Relaxed point defects in Y4AsAlO10 (Cc)

Each is one defect in a periodic cell, named by the atoms that it adds and removes. Nearby atoms may have rearranged, and its site needn't be the most stable one. Unless it was free, the lattice is the bulk crystal's, which may come from another functional.

One O vacancy (Al6As6O59Y24), relaxed in r2SCAN:
95
Lattice="-5.524 0 8.8806 -12.9261 10.2462 8.8897 -12.9261 -10.2462 8.8897" pbc="T T T"
O -3.344 0.102 3.261
O -6.046 0.439 4.978
Y -5.767 2.573 5.884
O -8.178 -0.976 6.04
O -5.555 -1.994 6.063
O -8.177 5.8 6.055
As -6.553 -0.624 6.169
Al -9.14 2.785 7.088
Al -9.139 -4.064 7.18
O -10.283 -5.412 7.296
O -10.255 1.392 7.286
O -7.452 2.348 7.294
Y -10.063 -0.901 7.459
Y -10.09 5.987 7.454
O -6.095 -0.051 7.678
O -9.582 3.979 8.304
O -9.595 -2.883 8.396
Y -12.156 1.711 8.619
Y -12.199 8.531 8.629
Y -12.117 -5.117 8.661
O -8.846 -0.512 9.453
O -13.768 -6.147 9.813
O -13.749 0.684 9.823
O -13.788 7.509 9.851
O -12.414 -3.37 10.076
O -12.416 3.444 10.069
Y -8.604 -2.678 10.35
O -8.293 1.962 10.425
O -10.921 -5.798 10.489
O -10.923 0.998 10.462
As -9.305 0.61 10.608
Al -11.882 4.067 11.639
Al -11.9 -2.765 11.654
O -10.213 -2.316 11.816
O -13.019 -1.382 11.804
O -12.984 5.459 11.826
Y -12.819 -5.94 11.857
Y -12.821 0.889 11.875
O -16.276 -3.337 12.142
O -14.89 -6.196 12.42
O -14.891 0.658 12.43
O -14.874 7.49 12.488
O -12.3 2.844 12.828
O -12.343 -3.968 12.854
Y -14.911 5.205 13.038
Y -14.919 -8.524 13.08
Y -14.915 -1.724 13.057
Y -16.348 -5.227 13.669
Y -16.379 1.496 13.731
Y -16.377 8.468 13.69
O -19.037 -2.955 13.882
O -18.962 3.856 13.854
O -16.482 -7.513 14.302
O -16.523 -0.716 14.282
O -15.209 3.338 14.337
O -16.527 6.147 14.28
O -15.129 -3.439 14.479
Y -18.758 -0.863 14.804
Y -18.746 5.986 14.799
O -18.463 -5.412 14.867
O -18.479 1.402 14.945
O -21.085 2.444 14.943
As -19.457 2.786 15.05
As -19.476 -4.071 15.056
Al -22.062 -0.64 16.076
O -23.214 -1.995 16.243
O -20.383 -1.115 16.267
O -20.387 5.723 16.261
Y -22.949 2.605 16.403
O -18.973 3.368 16.547
O -18.991 -3.501 16.557
O -17.632 -7.459 16.893
O -17.643 -0.643 16.894
O -17.673 6.19 16.914
O -22.474 0.587 17.257
Y -19.119 -8.43 18.104
Y -19.127 -1.617 18.131
Y -19.177 5.194 18.152
O -21.763 -3.879 18.322
O -21.776 2.989 18.443
O -25.298 0.048 18.943
Y -21.503 -6.028 19.173
Y -21.485 0.849 19.186
O -23.861 -2.416 19.359
O -21.227 -1.434 19.371
As -22.242 -2.789 19.503
O -21.196 5.335 19.558
As -22.267 3.918 19.832
Al -24.798 0.682 20.518
O -23.114 -5.755 20.655
O -23.114 1.188 20.695
O -25.944 2.033 20.68
Y -25.748 -2.506 20.769
O -25.19 -0.544 21.712
O -28.034 -0.061 23.355
